Relaxed structures from a DFT study of interstitial Li at the threading screw (c-type) dislocation in GaN (P63mc)

They can include metastable forms and reference structures, such as a clean host or a free molecule. Learned potentials proposed many of the starting structures, and made any amorphous part.

The defect in the dipole's cell (Ga336LiN336, charge -2, net moment 1 μB), relaxed in r2SCAN:
673
Lattice="17.5781 -19.2567 2.5678 20.6375 19.2567 -2.5087 0 0 10.3674" pbc="T T T"
N 16.976 10.512 -1.356
N 15.395 13.267 -1.431
N 23.315 10.569 -1.293
N 24.896 13.344 -1.282
N 20.152 10.535 -1.249
N 18.574 13.279 -1.219
N 21.731 13.32 -1.166
N 20.132 16.073 -0.97
N 23.297 16.098 -0.993
Ga 13.751 8.687 -0.93
Ga 26.506 8.764 -0.852
Ga 15.351 11.432 -0.826
Ga 15.346 5.942 -0.662
Ga 16.945 8.688 -0.693
Ga 23.327 8.732 -0.65
Ga 24.919 11.493 -0.716
Ga 24.916 5.999 -0.645
Ga 20.141 8.704 -0.597
Ga 18.546 11.436 -0.635
Ga 21.732 11.468 -0.597
Ga 16.956 14.172 -0.622
Ga 18.546 5.954 -0.508
Ga 21.738 5.971 -0.501
Ga 20.131 14.205 -0.478
Ga 23.319 14.228 -0.508
Ga 16.958 3.209 -0.324
Ga 20.153 3.219 -0.273
Ga 23.339 3.237 -0.334
Ga 18.521 16.947 -0.283
N 4.243 3.239 -0.245
Ga 21.703 16.967 -0.237
Ga 12.196 0.466 0.027
Ga 15.387 0.47 -0.002
Ga 18.574 0.471 0.009
Ga 21.75 0.48 0.014
N 7.488 3.225 0.064
N 32.861 3.267 0.143
N 9.259 0.393 0.241
Ga 2.622 2.289 0.236
Ga 17.012 -2.278 0.331
Ga 23.388 -2.264 0.366
Ga 5.819 2.286 0.359
Ga 34.468 2.266 0.407
Ga 13.828 -2.274 0.494
N 9.046 5.936 0.501
N 31.24 5.991 0.546
Ga 26.564 -2.238 0.563
Ga 31.274 2.21 0.671
N 10.615 8.679 0.684
Ga 24.98 -5.021 0.762
N 8.947 -3.129 0.792
N 10.734 3.206 0.81
N 29.619 3.227 0.764
N 29.659 8.751 0.781
N 7.43 -5.903 0.939
Ga 12.246 -5.007 0.929
Ga 9.044 2.384 0.876
Ga 7.386 5.026 0.876
Ga 32.882 5.046 0.932
Ga 10.635 -2.233 0.951
N 12.219 5.929 0.968
N 28.071 5.982 1.001
N 13.792 8.671 1.025
Ga 28.139 -5.036 1.146
N 31.417 -3.209 1.067
Ga 8.98 7.766 1.145
N 26.485 8.746 1.103
N 15.397 11.399 1.126
Ga 10.651 -7.747 1.172
N 24.901 11.505 1.239
N 5.814 -3.152 1.325
N 15.373 5.905 1.295
N 24.909 5.956 1.31
N 16.969 8.661 1.261
N 23.318 8.72 1.304
N 18.574 11.416 1.317
N 17.024 14.123 1.329
Ga 29.741 -7.802 1.419
Ga 9.063 -4.969 1.383
N 34.576 -3.228 1.434
Ga 29.718 -2.291 1.407
N 13.799 3.129 1.439
N 26.517 3.166 1.38
Ga 10.579 5.017 1.39
Ga 29.723 5.025 1.406
N 18.556 5.919 1.447
N 20.149 8.684 1.356
N 21.733 11.472 1.357
N 23.315 14.256 1.446
Ga 7.474 -7.749 1.525
N 21.737 5.937 1.454
Ga 12.161 7.774 1.527
N 20.153 14.222 1.476
Ga 31.336 -5.057 1.637
N 28.239 0.328 1.625
N 16.974 3.158 1.633
N 23.344 3.177 1.624
Ga 28.116 7.815 1.595
Ga 13.757 10.515 1.623
N 7.161 -0.364 1.672
N 20.159 3.172 1.683
Ga 26.524 10.575 1.742
N 18.569 16.978 1.675
N 21.725 17.004 1.717
Ga 5.874 -5.019 1.797
N 32.978 -0.457 1.815
N 1.031 -0.408 1.845
N 4.164 -0.385 1.809
Ga 15.349 7.768 1.83
Ga 15.378 13.224 1.794
Ga 7.396 -2.245 1.9
N 36.098 -0.422 1.877
N 24.973 0.404 1.932
Ga 28.179 2.272 1.874
Ga 13.751 5.02 1.866
Ga 26.543 5.043 1.858
Ga 24.937 7.807 1.875
Ga 16.958 10.503 1.874
Ga 23.34 10.556 1.938
Ga 24.93 13.324 1.947
N 29.498 -0.387 1.971
N 12.25 0.289 1.983
N 15.413 0.394 1.954
N 18.589 0.416 1.964
N 21.774 0.421 1.97
Ga 18.552 7.776 1.994
Ga 21.749 7.791 2.011
Ga 20.156 10.521 1.984
Ga 18.576 13.232 2.018
Ga 32.954 -2.366 2.051
Ga 12.229 2.218 2.058
Ga 16.954 5.034 2.097
Ga 23.352 5.049 2.101
Ga 21.743 13.296 2.064
Ga 4.246 -2.273 2.191
N 2.612 2.355 2.193
Ga 20.155 5.042 2.168
Ga 23.324 16.06 2.235
N 15.404 -16.016 2.319
N 18.608 -16.019 2.258
N 17.017 -2.334 2.286
N 20.207 -2.327 2.261
N 23.405 -2.333 2.325
Ga 8.803 0.347 2.317
Ga 15.384 2.286 2.321
Ga 24.968 2.302 2.291
N 5.798 2.382 2.309
Ga 20.141 16.035 2.258
N 13.838 -2.356 2.446
Ga 18.572 2.297 2.4
Ga 21.768 2.303 2.4
N 34.444 2.35 2.371
N 17.001 -13.281 2.525
N 20.207 -13.285 2.521
N 18.614 -5.066 2.492
N 21.806 -5.069 2.529
N 26.629 -2.388 2.539
Ga 31.359 0.37 2.55
N 18.607 -10.544 2.621
N 17.015 -7.801 2.647
N 20.21 -7.808 2.622
N 15.421 -5.071 2.6
Ga 34.509 0.444 2.629
Ga 2.596 0.464 2.59
Ga 5.712 0.477 2.591
N 13.808 -13.255 2.708
N 23.417 -13.299 2.695
N 21.809 -10.553 2.689
N 15.412 -10.53 2.715
N 23.405 -7.816 2.75
N 24.996 -5.075 2.718
Ga 17.01 -0.451 2.705
Ga 26.581 -0.459 2.701
Ga 20.19 -0.446 2.703
Ga 23.383 -0.438 2.72
Ga 37.655 0.453 2.65
Ga 17.007 -16.972 2.804
N 13.817 -7.799 2.822
Ga 13.847 -0.455 2.761
N 8.959 2.272 2.834
N 31.242 2.268 2.771
N 7.415 5.055 2.83
N 25.006 -10.575 2.912
N 12.235 -5.078 2.881
N 10.681 -2.414 2.911
N 32.838 5.08 2.877
N 12.205 -10.514 2.954
N 26.584 -7.848 3.017
Ga 18.62 -3.197 2.983
Ga 21.805 -3.192 3.008
Ga 4.191 3.211 2.983
Ga 18.599 -14.221 3.073
N 10.612 -7.753 3.129
N 28.165 -5.168 3.099
Ga 15.447 -3.202 3.079
Ga 10.716 -0.529 3.116
N 9.025 7.754 3.103
Ga 15.413 -14.224 3.158
Ga 21.783 -14.224 3.154
Ga 17.031 -5.952 3.218
Ga 20.208 -5.951 3.185
Ga 24.995 -3.181 3.166
Ga 17.013 -11.467 3.26
Ga 20.195 -11.468 3.25
Ga 18.613 -8.71 3.27
Ga 21.791 -8.712 3.325
Ga 23.384 -5.952 3.301
N 9.012 -4.978 3.343
N 29.845 -2.693 3.32
Ga 7.369 3.177 3.277
Ga 32.821 3.178 3.306
Ga 23.374 -11.479 3.405
Ga 13.833 -11.448 3.43
Ga 15.434 -8.705 3.367
N 29.783 -7.84 3.374
Ga 13.856 -5.962 3.405
Ga 12.304 -3.23 3.38
N 10.623 4.964 3.352
N 29.652 5.004 3.366
Ga 24.961 -8.736 3.531
N 7.434 -7.739 3.481
N 12.202 7.738 3.485
N 28.074 7.805 3.547
Ga 12.241 -8.689 3.604
Ga 26.528 -6.002 3.584
N 31.42 -5.149 3.582
Ga 28.128 -3.341 3.646
N 13.793 10.504 3.58
Ga 10.652 -11.454 3.734
Ga 8.974 5.918 3.727
N 26.491 10.576 3.695
N 15.403 13.256 3.748
Ga 10.656 -5.921 3.751
N 5.847 -4.971 3.755
N 28.002 2.213 3.838
N 13.795 4.978 3.823
N 26.474 5.033 3.809
Ga 31.283 5.949 3.78
N 15.38 7.749 3.786
N 24.903 7.803 3.827
N 16.979 10.509 3.827
Ga 9.064 -8.682 3.936
Ga 28.145 -8.734 3.85
N 7.43 -2.163 3.858
Ga 29.562 -0.909 3.906
N 18.561 7.765 3.947
Ga 10.57 8.687 3.913
N 20.153 10.534 3.937
N 23.32 10.561 3.89
N 24.899 13.335 3.901
Ga 29.747 -5.999 3.992
Ga 9.079 -3.155 3.996
N 33.097 -2.513 3.968
N 12.239 2.177 4.002
Ga 10.56 3.134 4.003
Ga 29.684 3.145 4.024
N 21.735 7.785 3.963
Ga 29.702 8.731 4.008
N 18.568 13.283 3.972
N 21.731 13.318 4.017
N 4.258 -2.227 4.147
N 16.97 5.005 4.051
N 20.146 5.02 4.12
N 23.316 5.032 4.053
Ga 7.478 -5.92 4.166
N 24.891 2.266 4.242
Ga 12.152 5.923 4.195
Ga 28.118 5.962 4.211
N 20.127 16.076 4.212
N 23.295 16.096 4.191
Ga 31.378 -3.325 4.301
N 31.358 -0.377 4.295
N 15.383 2.246 4.274
Ga 13.751 8.685 4.254
Ga 26.524 8.733 4.327
N 18.561 2.263 4.354
N 21.734 2.271 4.352
Ga 15.355 11.427 4.357
Ga 5.895 -3.169 4.55
N 2.646 0.506 4.542
N 5.846 0.538 4.523
Ga 15.347 5.941 4.522
Ga 24.936 5.978 4.536
Ga 16.948 8.686 4.491
Ga 23.336 8.724 4.532
Ga 24.926 11.481 4.466
N 26.35 -0.555 4.634
N 34.526 0.491 4.57
N 37.685 0.498 4.606
Ga 26.54 3.228 4.608
Ga 20.144 8.703 4.588
Ga 18.545 11.438 4.552
Ga 21.735 11.465 4.587
Ga 16.944 14.178 4.578
Ga 34.604 -3.359 4.702
N 13.774 -0.503 4.717
N 16.974 -0.489 4.659
N 20.151 -0.485 4.655
N 23.299 -0.491 4.668
Ga 13.743 3.197 4.662
Ga 18.549 5.953 4.676
Ga 21.745 5.967 4.683
Ga 20.13 14.207 4.706
Ga 23.321 14.225 4.675
N 16.999 -16.911 4.764
N 18.597 -3.225 4.938
Ga 33.115 -0.776 4.851
Ga 7.501 -0.4 4.911
Ga 27.992 0.432 4.932
N 4.24 3.24 4.94
Ga 16.958 3.209 4.859
Ga 20.154 3.218 4.911
Ga 23.346 3.229 4.851
Ga 18.512 16.953 4.897
Ga 21.699 16.967 4.949
N 18.598 -14.172 5.028
N 15.392 -3.224 5.035
N 21.798 -3.23 4.964
Ga 4.252 -0.445 5.043
N 15.4 -14.176 5.115
N 21.793 -14.168 5.108
N 20.207 -5.966 5.139
N 25.005 -3.245 5.126
Ga 1.054 -0.459 5.076
Ga 36.097 -0.471 5.117
N 10.461 -0.4 5.096
N 17.002 -11.437 5.213
N 20.202 -11.44 5.203
N 18.606 -8.701 5.223
N 17.005 -5.959 5.171
Ga 12.195 0.465 5.211
Ga 15.385 0.469 5.182
Ga 18.57 0.469 5.192
Ga 21.74 0.477 5.196
Ga 24.889 0.488 5.17
N 7.487 3.227 5.248
N 15.405 -8.692 5.32
N 21.808 -8.712 5.279
N 23.409 -5.979 5.257
N 12.167 -3.195 5.343
N 32.798 3.367 5.277
N 23.402 -11.458 5.359
N 13.802 -11.427 5.382
N 13.797 -5.95 5.361
N 9.258 0.392 5.424
Ga 2.617 2.29 5.42
Ga 18.587 -16.05 5.487
N 25.005 -8.737 5.487
N 26.603 -5.991 5.543
Ga 17.01 -2.28 5.515
Ga 20.199 -2.278 5.489
Ga 5.817 2.287 5.543
Ga 15.395 -16.063 5.56
N 12.199 -8.684 5.56
N 28.24 -3.227 5.62
Ga 23.387 -2.269 5.551
Ga 34.376 2.299 5.595
N 10.606 -11.448 5.692
N 10.591 -5.918 5.71
Ga 18.613 -5.03 5.722
Ga 13.826 -2.276 5.678
N 9.047 5.94 5.686
N 31.216 6.03 5.739
Ga 17.001 -13.301 5.755
Ga 20.184 -13.298 5.75
N 28.193 -8.75 5.808
Ga 15.428 -5.03 5.83
Ga 21.799 -5.031 5.758
Ga 26.57 -2.257 5.759
Ga 13.822 -13.296 5.926
Ga 23.368 -13.308 5.923
Ga 15.422 -10.537 5.942
Ga 18.603 -10.543 5.852
Ga 21.787 -10.547 5.918
N 9.021 -8.681 5.891
Ga 17.02 -7.783 5.877
Ga 20.203 -7.787 5.853
Ga 24.977 -5.03 5.949
N 10.616 8.689 5.869
Ga 23.386 -7.793 5.98
N 29.79 -5.991 5.951
N 8.947 -3.134 5.975
Ga 31.127 0.417 5.969
N 10.733 3.208 5.994
N 29.462 3.381 5.965
N 29.648 8.774 5.964
Ga 24.972 -10.565 6.142
Ga 13.834 -7.779 6.052
N 7.431 -5.912 6.122
Ga 12.245 -5.012 6.112
Ga 10.633 -2.235 6.135
Ga 9.043 2.385 6.06
Ga 7.387 5.028 6.06
Ga 32.892 5.119 6.106
Ga 12.235 -10.533 6.179
Ga 26.562 -7.803 6.249
N 31.407 -3.243 6.244
N 12.218 5.934 6.151
N 28.005 6.061 6.158
N 13.791 8.681 6.209
Ga 28.147 -5.032 6.337
Ga 31.21 2.639 6.317
Ga 8.982 7.772 6.329
N 26.461 8.778 6.28
N 15.396 11.417 6.31
Ga 10.65 -7.757 6.355
N 16.966 8.671 6.445
N 24.89 11.517 6.42
N 5.813 -3.156 6.508
N 15.37 5.91 6.478
N 24.874 5.994 6.488
N 20.138 8.699 6.54
N 23.302 8.737 6.485
N 18.558 11.447 6.503
N 21.724 11.483 6.54
N 16.985 14.202 6.527
Ga 29.739 -7.809 6.604
Ga 9.062 -4.973 6.566
N 13.797 3.132 6.622
N 26.434 3.262 6.557
Ga 10.579 5.019 6.574
Ga 29.644 5.152 6.608
N 18.55 5.925 6.63
N 21.723 5.95 6.636
N 23.307 14.261 6.629
Ga 7.477 -7.759 6.708
N 34.545 -3.218 6.655
Ga 29.774 -2.323 6.703
Ga 12.162 7.779 6.711
N 20.143 14.233 6.658
Ga 31.348 -5.076 6.807
N 32.937 -0.432 6.814
N 27.838 0.541 6.797
N 16.969 3.161 6.816
N 23.314 3.194 6.806
Ga 28.09 7.865 6.779
Ga 13.756 10.527 6.807
N 18.562 16.994 6.849
N 7.159 -0.366 6.855
N 20.147 3.177 6.866
Ga 26.512 10.596 6.925
N 21.716 17.005 6.902
Ga 5.875 -5.023 6.981
N 1.022 -0.406 7.03
N 4.161 -0.386 6.993
Ga 13.75 5.023 7.049
Ga 26.504 5.104 7.045
Ga 15.347 7.774 7.013
Ga 15.371 13.243 6.986
Ga 7.394 -2.247 7.083
N 29.943 -0.472 7.079
N 36.073 -0.408 7.071
N 15.409 0.395 7.137
N 18.578 0.418 7.147
N 24.89 0.423 7.125
Ga 28.073 2.363 7.091
Ga 24.92 7.834 7.058
Ga 16.953 10.514 7.059
Ga 23.33 10.569 7.121
Ga 24.924 13.332 7.13
Ga 32.899 -2.286 7.243
N 12.248 0.291 7.166
N 21.744 0.426 7.152
Ga 12.227 2.22 7.241
Ga 18.547 7.782 7.178
Ga 21.739 7.802 7.193
Ga 20.143 10.538 7.166
Ga 18.548 13.275 7.198
Ga 21.732 13.304 7.247
Ga 16.951 5.037 7.28
Ga 23.336 5.063 7.282
N 18.597 -16.02 7.443
Ga 4.244 -2.275 7.375
N 20.203 -2.327 7.445
N 2.608 2.355 7.376
Ga 20.148 5.047 7.35
Ga 20.124 16.041 7.441
Ga 23.317 16.063 7.418
N 15.369 -16.025 7.52
N 17.015 -2.333 7.469
N 23.397 -2.329 7.51
Ga 8.801 0.347 7.5
Ga 15.381 2.288 7.504
Ga 24.939 2.323 7.463
N 5.796 2.381 7.492
N 13.838 -2.354 7.629
Ga 18.566 2.299 7.583
Ga 21.754 2.308 7.581
N 34.39 2.368 7.56
N 16.998 -13.282 7.709
N 20.206 -13.285 7.705
N 18.615 -5.066 7.675
N 21.808 -5.069 7.713
N 26.625 -2.338 7.733
N 18.608 -10.544 7.805
N 17.017 -7.798 7.83
N 20.211 -7.807 7.806
N 15.422 -5.069 7.783
Ga 34.432 0.43 7.789
Ga 2.591 0.464 7.773
Ga 5.71 0.476 7.775
Ga 37.641 0.455 7.838
N 23.418 -13.296 7.88
N 13.816 -13.223 7.878
N 21.811 -10.551 7.873
N 15.417 -10.52 7.894
N 23.409 -7.81 7.934
N 25.003 -5.063 7.904
Ga 13.844 -0.453 7.945
Ga 17.004 -0.45 7.889
Ga 20.175 -0.445 7.887
Ga 23.345 -0.434 7.904
Ga 26.539 -0.401 7.876
Ga 16.989 -16.97 7.99
N 13.818 -7.794 8.005
N 8.958 2.272 8.017
N 7.416 5.056 8.013
N 25.011 -10.564 8.097
N 12.204 -10.501 8.135
N 12.235 -5.075 8.064
N 10.68 -2.412 8.095
N 32.88 5.203 8.06
N 26.597 -7.818 8.204
Ga 18.618 -3.197 8.166
Ga 21.803 -3.193 8.191
Li 31.701 0.957 8.216
N 31.17 2.769 8.204
Ga 4.189 3.211 8.165
Ga 15.404 -14.218 8.339
Ga 18.597 -14.221 8.257
Ga 21.784 -14.222 8.338
N 10.611 -7.745 8.312
N 28.194 -5.079 8.293
Ga 15.446 -3.201 8.262
Ga 25.001 -3.167 8.34
Ga 10.715 -0.527 8.299
N 9.027 7.756 8.287
Ga 17.013 -11.466 8.443
Ga 20.197 -11.467 8.434
Ga 20.21 -5.951 8.369
Ga 17.032 -5.95 8.401
Ga 15.437 -8.698 8.549
Ga 18.614 -8.709 8.453
Ga 21.795 -8.71 8.509
Ga 23.391 -5.946 8.485
N 9.01 -4.974 8.526
Ga 7.368 3.177 8.46
N 10.623 4.965 8.536
Ga 23.378 -11.473 8.589
Ga 13.839 -11.425 8.611
N 29.785 -7.816 8.561
Ga 13.856 -5.958 8.588
Ga 12.303 -3.228 8.563
Ga 32.883 3.346 8.572
N 29.579 5.189 8.556
Ga 24.971 -8.72 8.713
N 7.428 -7.728 8.665
N 29.908 -2.503 8.666
N 12.203 7.74 8.669
N 28.046 7.869 8.735
Ga 12.241 -8.678 8.787
Ga 26.556 -5.96 8.762
N 31.428 -5.112 8.76
Ga 28.181 -3.225 8.849
N 13.793 10.508 8.762
Ga 10.645 -11.419 8.922
Ga 10.656 -5.914 8.934
N 5.843 -4.966 8.939
Ga 8.974 5.919 8.91
N 26.48 10.6 8.88
Ga 28.15 -8.721 9.035
N 7.428 -2.162 9.042
Ga 29.903 -0.537 9.028
N 27.989 2.339 9.039
N 13.795 4.979 9.007
N 26.452 5.084 9.004
Ga 31.279 5.997 8.953
N 15.379 7.75 8.969
N 24.891 7.824 9.013
Ga 9.06 -8.664 9.121
N 18.558 7.767 9.13
N 21.73 7.789 9.146
Ga 10.571 8.69 9.096
Ga 29.752 -5.967 9.174
Ga 9.078 -3.152 9.18
N 32.999 -2.253 9.199
N 12.239 2.178 9.185
Ga 10.56 3.135 9.187
Ga 29.632 3.341 9.179
N 16.968 5.005 9.234
N 23.306 5.041 9.237
Ga 29.697 8.754 9.192
N 4.254 -2.226 9.33
N 20.143 5.021 9.304
Ga 7.475 -5.912 9.351
N 24.884 2.289 9.421
Ga 12.153 5.925 9.379
Ga 28.077 6.042 9.414
Ga 31.402 -3.304 9.504
N 15.383 2.246 9.458
N 18.561 2.263 9.538
N 21.732 2.273 9.536
Ga 5.892 -3.166 9.734
N 2.645 0.505 9.725
N 5.846 0.538 9.707
N 16.977 -0.487 9.844
N 20.159 -0.482 9.842
N 26.429 -0.48 9.847
N 34.513 0.496 9.767
N 37.682 0.499 9.79
Ga 13.743 3.197 9.845
Ga 26.515 3.268 9.787
N 16.989 -16.909 9.947
Ga 34.526 -3.232 9.854
N 13.776 -0.502 9.901
N 23.319 -0.482 9.858
Ga 28.097 0.486 9.995
N 31.328 0.487 10
N 18.599 -3.222 10.121
N 21.8 -3.226 10.148
Ga 7.501 -0.399 10.095
N 18.6 -14.172 10.211
N 15.393 -3.221 10.218
Ga 32.897 -0.481 10.222
Ga 4.251 -0.445 10.227
N 15.402 -14.167 10.295
N 21.794 -14.169 10.291
N 20.21 -5.964 10.323
N 25.007 -3.229 10.302
Ga 1.05 -0.458 10.257
Ga 36.08 -0.472 10.283
N 10.462 -0.398 10.279
Ga 24.912 0.509 10.336
N 17.006 -11.434 10.397
N 20.205 -11.439 10.387
N 18.609 -8.699 10.406
N 17.008 -5.953 10.354
N 23.413 -5.973 10.441
N 23.404 -11.457 10.542
N 15.412 -8.676 10.503
N 21.81 -8.709 10.463
N 13.799 -5.942 10.544
N 12.167 -3.191 10.527
N 13.82 -11.384 10.565
Ga 15.383 -16.062 10.727
Ga 18.583 -16.05 10.669
N 12.202 -8.666 10.743
N 25.006 -8.734 10.669
N 26.605 -5.987 10.72
Ga 20.2 -2.276 10.672
N 28.218 -3.222 10.799
Ga 17.007 -13.3 10.937
Ga 20.186 -13.297 10.934
N 10.607 -11.401 10.877
N 10.592 -5.91 10.893
Ga 18.616 -5.027 10.906
Ga 21.8 -5.028 10.942
Ga 18.607 -10.541 11.035
N 28.195 -8.744 10.992
Ga 20.205 -7.785 11.036
Ga 15.431 -5.026 11.014
Ga 23.369 -13.308 11.106
Ga 13.86 -13.237 11.121
Ga 15.437 -10.516 11.129
Ga 21.789 -10.546 11.102
N 9.018 -8.661 11.076
Ga 17.026 -7.775 11.062
N 29.794 -5.977 11.132
Ga 13.838 -7.77 11.236
Ga 23.388 -7.79 11.162
Ga 24.973 -10.564 11.324
Ga 12.242 -10.512 11.365
Ga 26.561 -7.801 11.43
